Relaxed structures from a DFT study of the aqueous equilibrium [GeF(OH)3(H2O)] ⇌ [GeF(OH)4]⁻ + H⁺

They can include metastable forms and fragments. Learned potentials proposed many of the starting structures.

A dissolved species (1 F, 1 Ge, 3 H and 3 O atoms, singlet), relaxed in B3LYP-D4 in a continuum of water:
8
pbc="F F F"
Ge -0.062 0.112 -0.21
F -1.085 0.428 -1.607
O 1.545 -0.342 -0.766
O -1.006 -1.127 0.617
O 0.215 1.614 0.661
H 1.554 -1.183 -1.253
H -0.583 -1.439 1.436
H -0.578 1.938 1.121

A dissolved species (1 F, 1 Ge, 3 H and 3 O atoms, singlet), relaxed in B3LYP-D4 in a continuum of water:
8
pbc="F F F"
Ge 0.028 0.17 0.049
F -1.279 1.357 0.057
O 0.912 0.356 -1.461
O 1.193 0.581 1.295
O -0.694 -1.405 0.373
H 0.377 0.135 -2.243
H 0.849 0.458 2.196
H -1.385 -1.652 -0.266

A dissolved species (1 F, 1 Ge, 3 H and 3 O atoms, singlet), relaxed in B3LYP-D4 in a continuum of water:
8
pbc="F F F"
Ge -0.245 0.004 -0.265
F -1.09 0.364 -1.759
O 1.294 -0.62 -0.862
O -1.329 -1.151 0.502
O -0.133 1.459 0.725
H 1.966 -0.7 -0.163
H -1.039 -1.414 1.392
H 0.574 2.058 0.43

A dissolved species (1 F, 1 Ge, 5 H and 4 O atoms, singlet), relaxed in B3LYP-D4 in a continuum of water:
11
pbc="F F F"
Ge -0.493 0.467 0.064
F -1.729 1.78 0.127
O 0.935 -1.195 -0.042
O 0.874 1.601 0.193
O -0.936 -0.181 -1.537
O -1.098 -0.325 1.539
H -1.649 0.353 -1.924
H 1.642 -1.197 0.626
H 1.38 -1.284 -0.902
H -0.662 -1.175 1.708
H 1.735 1.158 0.147

A dissolved species (1 F, 1 Ge, 5 H and 4 O atoms, singlet), relaxed in B3LYP-D4 in a continuum of water:
11
pbc="F F F"
Ge 0.15 -0.441 -0.237
F 0.514 -1.884 -1.273
O 0.72 0.797 -1.39
O -1.601 -0.737 -0.069
O 1.245 -0.963 1.066
O -0.3 1.264 0.993
H 1.104 0.372 -2.175
H -1.844 -1.567 -0.512
H 1.224 -0.345 1.814
H 0.04 2.106 0.644
H -1.253 1.398 1.14

A dissolved species (1 F, 1 Ge, 5 H and 4 O atoms, singlet), relaxed in B3LYP-D4 in a continuum of water:
11
pbc="F F F"
Ge -0.556 0.656 0.069
F -1.635 2.078 0.203
O 0.792 -1.179 -0.096
O 0.911 1.637 -0.155
O -1.372 -0.021 -1.357
O -0.945 0.027 1.685
H -1.046 -0.903 -1.597
H 1.459 -1.261 0.608
H 1.286 -1.26 -0.93
H -0.603 -0.868 1.84
H 1.707 1.093 -0.268

A dissolved species with 12 outer waters (1 F, 1 Ge, 29 H and 16 O atoms, singlet), relaxed in B3LYP-D4 in a continuum of water:
47
pbc="F F F"
Ge -0.333 -0.551 0.831
F 0.372 -2.124 0.161
O -0.198 0.328 -0.729
O -1.902 -1.32 1.207
O 1.041 -0.441 1.968
O -1.122 1.101 1.672
H 0.141 -0.244 -1.47
H -2.035 -2.145 0.667
H 1.038 0.36 2.551
H -0.606 1.964 1.529
H -2.065 1.241 1.413
O 3.283 -1.585 -1.715
H 3.091 -2.462 -1.311
H 3.352 -0.981 -0.94
O 1.866 2.191 -0.593
H 1.118 1.57 -0.751
H 2.544 1.605 -0.193
O 1.361 1.807 3.522
H 0.818 1.83 4.325
H 0.983 2.5 2.943
O 3.338 0.078 0.527
H 4.122 0.083 1.097
H 2.582 -0.178 1.109
O -2.312 2.032 -1.318
H -2.965 1.673 -0.686
H -1.529 1.45 -1.177
O -1.558 4.461 -0.283
H -1.879 3.606 -0.672
H -2.335 4.857 0.138
O -3.692 0.743 0.821
H -4.439 0.826 1.432
H -3.323 -0.161 0.951
O -0.811 -3.354 -2.596
H -0.229 -2.562 -2.691
H -1.312 -3.401 -3.424
O -2.37 -3.506 -0.336
H -1.835 -3.427 -1.166
H -3.293 -3.506 -0.63
O 0.281 3.274 1.346
H 0.944 2.977 0.671
H -0.362 3.832 0.84
O 0.834 -1.132 -2.745
H 0.903 -0.665 -3.592
H 1.77 -1.28 -2.432
O 2.323 -3.89 -0.464
H 2.809 -4.153 0.331
H 1.593 -3.32 -0.14

A dissolved species with 12 outer waters (1 F, 1 Ge, 27 H and 15 O atoms, singlet), relaxed in B3LYP-D4 in a continuum of water:
44
pbc="F F F"
Ge 0.522 1.948 0.867
F 1.551 2.826 1.994
O -0.662 1.148 1.9
O 1.554 0.871 -0.068
O -0.143 3.227 -0.138
H -0.995 0.29 1.504
H 1.556 -0.066 0.3
H -0.984 2.941 -0.618
O 1.392 4.27 -2.169
H 1.13 5.196 -2.284
H 0.862 3.947 -1.401
O 2.06 -1.383 3.493
H 1.372 -0.82 3.918
H 1.872 -2.31 3.765
O -2.341 2.449 -1.377
H -2.398 2.86 -2.254
H -2.223 1.478 -1.552
O 0.67 0.213 -2.651
H 1.046 0.497 -1.789
H 0.633 1.036 -3.196
O -1.387 -1.134 0.735
H -2.122 -1.67 1.069
H -1.625 -0.864 -0.196
O 1.671 -4.124 3.85
H 0.78 -4.373 4.139
H 1.679 -4.29 2.875
O 0.171 0.41 4.442
H -0.17 0.706 3.566
H -0.596 0.024 4.892
O 1.834 -4.321 1.097
H 1.651 -3.371 0.902
H 1.118 -4.81 0.665
O -1.83 -0.19 -1.728
H -2.382 -0.706 -2.361
H -0.926 -0.107 -2.137
O 0.495 2.555 -4.105
H 1.104 2.588 -4.857
H 0.838 3.228 -3.465
O 1.342 -1.59 0.898
H 0.357 -1.566 0.884
H 1.592 -1.478 1.857
O -3.457 -1.629 -3.438
H -3.392 -1.338 -4.362
H -3.22 -2.569 -3.464

A dissolved species with 12 outer waters (1 F, 1 Ge, 31 H and 17 O atoms, singlet), relaxed in B3LYP-D4 in a continuum of water:
50
pbc="F F F"
Ge 0.69 -0.639 1.228
F 2.027 -1.576 0.384
O 1.644 0.955 1.063
O -0.496 -2.052 1.194
O 1.368 -1.024 2.928
O -0.881 0.453 2.072
H 2.359 0.967 1.734
H -0.217 -2.727 1.842
H 0.776 -0.668 3.609
H -0.712 1.431 2.026
H -1.696 0.311 1.527
O -0.139 -0.193 -0.506
H 0.19 0.555 -1.102
H -1.127 -0.135 -0.451
O -2.732 0.093 0.066
H -3.456 -0.535 0.209
H -3.136 0.956 -0.234
O -3.532 2.491 -0.768
H -3.972 2.475 -1.631
H -2.626 2.868 -0.94
O 3.629 0.501 3.097
H 2.892 -0.144 3.225
H 3.583 1.092 3.863
O 3.105 1.478 -1.184
H 3.548 2.326 -1.029
H 2.619 1.282 -0.342
O 1.443 -2.575 -2.175
H 1.781 -2.16 -1.358
H 0.57 -2.938 -1.886
O 0.92 -3.731 3.181
H 1.206 -2.788 3.242
H 0.446 -3.901 4.009
O -1.058 -3.286 -1.196
H -0.888 -2.84 -0.328
H -1.583 -2.637 -1.711
O 0.629 1.528 -2.295
H 0.532 0.815 -2.979
H 1.591 1.591 -2.076
O -0.045 2.959 1.499
H 0.244 3.629 2.136
H 0.744 2.379 1.318
O 0.174 -0.686 -3.814
H -0.746 -0.84 -3.509
H 0.703 -1.328 -3.284
O -1.013 3.433 -1.067
H -0.472 2.794 -1.579
H -0.667 3.358 -0.149
O -2.376 -1.237 -2.685
H -2.678 -0.664 -1.957
H -3.167 -1.417 -3.216

A dissolved species (1 F, 1 Ge, 4 H and 4 O atoms, charge -1, singlet), relaxed in B3LYP-D4 in a continuum of water:
10
pbc="F F F"
Ge 0.125 0.044 -0.011
F -1.3 -0.509 -1.171
O 0.053 -1.599 0.756
O -0.978 1.339 0.624
O 1.132 0.332 -1.488
O 1.55 0.592 1.035
H 1.324 0.545 1.975
H -1.846 1.249 0.2
H 0.608 0.11 -2.272
H -0.67 -2.104 0.351

A dissolved species (1 F, 1 Ge, 4 H and 4 O atoms, charge -1, singlet), relaxed in B3LYP-D4 in a continuum of water:
10
pbc="F F F"
Ge 0.113 -0.02 -0.005
F 1.667 1.071 0.046
O -0.371 0.701 1.591
O 1.198 -1.467 -0.12
O -0.336 0.873 -1.522
O -1.354 -1.168 -0.022
H 0.277 1.379 1.84
H 2.119 -1.165 -0.143
H -1.151 0.487 -1.88
H -2.163 -0.691 0.214

A dissolved species (1 F, 1 Ge, 4 H and 4 O atoms, charge -1, singlet), relaxed in B3LYP-D4 in a continuum of water:
10
pbc="F F F"
Ge 0.129 -0.17 -0.173
F 0.713 -1.696 -1.103
O -1.583 -0.668 -0.526
O 0.946 -0.868 1.293
O -0.436 1.401 0.68
O 1.109 0.798 -1.353
H -1.576 -1.523 -0.983
H 0.861 -0.236 2.025
H -1.166 1.222 1.291
H 1.002 1.741 -1.151

A dissolved species (1 F, 1 Ge, 4 H and 4 O atoms, charge -1, singlet), relaxed in B3LYP-D4 in a continuum of water:
10
pbc="F F F"
Ge -0.209 -0.166 0.359
F -1.265 -0.968 1.67
O -1.696 0.754 -0.137
O 0.84 0.44 1.71
O 0.036 -1.833 -0.324
O 0.921 0.68 -0.894
H -1.466 1.374 -0.847
H 1.567 0.961 1.334
H 0.655 -1.783 -1.068
H 0.617 0.542 -1.803

A dissolved species with 12 outer waters (1 F, 1 Ge, 28 H and 16 O atoms, charge -1, singlet), relaxed in B3LYP-D4 in a continuum of water:
46
pbc="F F F"
Ge 0.78 -0.32 0.52
F 0.654 -1.488 1.999
O -1.022 -0.372 0.459
O 1.56 0.824 1.66
O 1.701 -1.662 -0.299
O 0.963 0.851 -0.954
H -1.398 -0.083 -0.406
H 1.924 1.664 1.282
H 1.879 -1.424 -1.227
H 0.844 0.353 -1.794
O -0.695 2.969 -0.886
H -0.954 3.157 -1.8
H -0.092 2.177 -0.943
O -1.253 -2.407 -2.722
H -1.625 -3.013 -3.38
H -0.915 -2.975 -1.974
O 0.665 4.914 0.425
H 0.139 4.262 -0.107
H 0.905 5.616 -0.198
O -0.985 -3.65 1.877
H -0.43 -2.847 1.99
H -1.911 -3.348 2.028
O -3.576 -2.732 2.364
H -3.345 -1.77 2.438
H -4.128 -2.795 1.571
O -2.665 -0.172 2.562
H -2.05 -0.186 1.781
H -3.287 0.55 2.385
O 1.017 -0.901 -3.109
H 1.154 -0.614 -4.023
H 0.202 -1.457 -3.117
O -0.076 -3.767 -0.728
H -0.528 -3.815 0.149
H 0.622 -3.087 -0.579
O 2.765 3.178 0.937
H 2.063 3.847 0.759
H 3.085 2.904 0.048
O 3.364 1.967 -1.484
H 2.485 1.527 -1.325
H 3.235 2.504 -2.281
O 2.015 0.493 4.317
H 2.494 1.294 4.576
H 1.848 0.606 3.348
O -2.234 0.051 -1.988
H -3.193 0.031 -1.848
H -2.001 -0.855 -2.3
